Relaxed structures: Fd-3m Ti2C(100) on I-42m Cu2HgSiTe4(001)

1 cell of Ti2C(100) on 1 of Cu2HgSiTe4(001), with [011] along [100]; the film is strained by +0.5% and +0.5% in the plane and −0.6% along its normal. The learned potential PET-MAD placed the film on the substrate, for up to three pairs of terminations. DFT then relaxed up to 6 Å on each side of the interface, with the rest of the substrate held and the rest of the film rigid, and the same atoms of each slab alone.

The interface (12 C, 8 Cu, 4 Hg, 4 Si, 16 Te and 24 Ti atoms), relaxed in r2SCAN+rVV10:
68
Lattice="6.1213 0 0 0 6.1213 0 0 0 48" pbc="T T F"
Cu 3.059 0.046 7.082
Te 4.968 1.529 7.109
Te 1.196 4.625 7.109
Hg 3.053 3.045 8.607
Si 6.12 6.12 8.773
Te 1.426 1.411 10.333
Te 4.687 4.707 10.325
Cu 3.061 0 11.678
Cu 0 3.061 11.678
Te 4.463 1.659 13.029
Te 1.659 4.463 13.029
Hg 0 0 14.627
Si 3.061 3.061 14.627
Te 1.659 1.659 16.224
Te 4.463 4.463 16.224
Cu 3.061 0 17.575
Cu 0 3.061 17.575
Te 4.719 1.402 18.926
Te 1.402 4.719 18.926
Si 0 0 20.523
Hg 3.061 3.061 20.523
Te 1.402 1.402 22.121
Te 4.719 4.719 22.121
Cu 3.061 0 23.472
Cu 0 3.061 23.472
Te 4.317 1.737 24.778
Te 1.901 4.34 24.842
Hg 0.128 0.034 25.755
Si 3.365 3.1 26.83
Te 1.124 2.071 27.558
Cu 4.953 3.123 28.62
Te 4.975 5.838 28.576
Ti 0.565 1.369 30.168
Ti 3.336 1.379 30.152
C 1.953 5.987 30.338
C 1.97 2.896 30.378
Ti 0.556 4.431 30.361
Ti 3.347 4.427 30.368
C 0.41 4.435 32.435
C 3.487 4.44 32.444
Ti 1.953 2.993 32.466
Ti 5.007 2.974 32.463
Ti 1.948 5.887 32.451
Ti 5.011 5.899 32.504
Ti 0.336 4.427 34.532
Ti 3.567 4.428 34.536
Ti 0.33 1.37 34.616
Ti 3.573 1.371 34.618
C 5.012 2.902 34.572
C 5.012 5.955 34.583
C 0.417 1.369 36.711
C 3.486 1.368 36.709
Ti 1.952 2.812 36.718
Ti 5.012 2.813 36.676
Ti 1.952 6.045 36.717
Ti 5.013 6.043 36.675
Ti 0.509 1.367 38.805
Ti 3.394 1.369 38.804
C 1.951 2.908 38.804
Ti 0.492 4.427 38.786
Ti 3.413 4.427 38.788
C 1.951 5.948 38.802
Ti 5.011 5.844 40.746
Ti 5.013 3.01 40.751
Ti 1.949 3.002 40.857
Ti 1.95 5.852 40.854
C 0.414 4.429 40.995
C 3.486 4.426 40.996

The slab of I-42m Cu2HgSiTe4(001) alone (8 Cu, 4 Hg, 4 Si and 16 Te atoms), relaxed in r2SCAN+rVV10:
32
Lattice="6.1213 0 0 0 6.1213 0 0 0 34.56" pbc="T T F"
Cu 3.059 0.046 6.775
Te 4.968 1.529 6.803
Te 1.196 4.625 6.803
Hg 3.053 3.045 8.301
Si 6.12 6.12 8.466
Te 1.426 1.411 10.027
Te 4.687 4.707 10.019
Cu 3.061 0 11.372
Cu 0 3.061 11.372
Te 4.463 1.659 12.723
Te 1.659 4.463 12.723
Hg 0 0 14.32
Si 3.061 3.061 14.32
Te 1.659 1.659 15.918
Te 4.463 4.463 15.918
Cu 3.061 0 17.269
Cu 0 3.061 17.269
Te 4.719 1.402 18.619
Te 1.402 4.719 18.619
Si 0 0 20.217
Hg 3.061 3.061 20.217
Te 1.402 1.402 21.815
Te 4.719 4.719 21.815
Cu 3.061 0 23.165
Cu 0 3.061 23.165
Te 4.466 1.667 24.516
Te 1.644 4.484 24.497
Si 3.04 3.059 26.125
Hg 0.067 5.941 26.279
Cu 5.574 2.391 26.82
Te 1.716 1.692 27.769
Te 4.362 4.413 27.788

The strained slab of Fd-3m Ti2C(100) alone (12 C and 24 Ti atoms), relaxed in r2SCAN+rVV10:
36
Lattice="6.1213 0 0 0 6.1213 0 0 0 24" pbc="T T F"
C 1.976 2.881 6.591
C 1.976 5.975 6.591
Ti 0.577 1.368 6.819
Ti 3.375 1.368 6.82
Ti 0.554 4.428 6.752
Ti 3.398 4.428 6.753
Ti 1.976 2.967 8.773
Ti 5.037 2.995 8.817
C 0.46 4.428 8.811
C 3.492 4.428 8.811
Ti 1.976 5.89 8.773
Ti 5.037 5.861 8.817
C 5.037 2.9 10.92
Ti 0.358 4.428 10.894
Ti 3.594 4.428 10.893
C 5.037 5.957 10.92
Ti 0.35 1.368 10.958
Ti 3.602 1.368 10.958
Ti 5.037 2.813 13.02
Ti 5.037 6.043 13.019
C 0.441 1.369 13.054
C 3.51 1.368 13.053
Ti 1.976 2.812 13.061
Ti 1.976 6.045 13.061
Ti 0.534 1.367 15.149
Ti 3.418 1.369 15.148
C 1.975 2.908 15.147
Ti 0.517 4.427 15.13
Ti 3.437 4.427 15.131
C 1.975 5.948 15.145
Ti 5.037 3.01 17.094
Ti 5.035 5.844 17.09
Ti 1.974 3.002 17.2
Ti 1.974 5.852 17.198
C 0.438 4.43 17.338
C 3.51 4.426 17.339
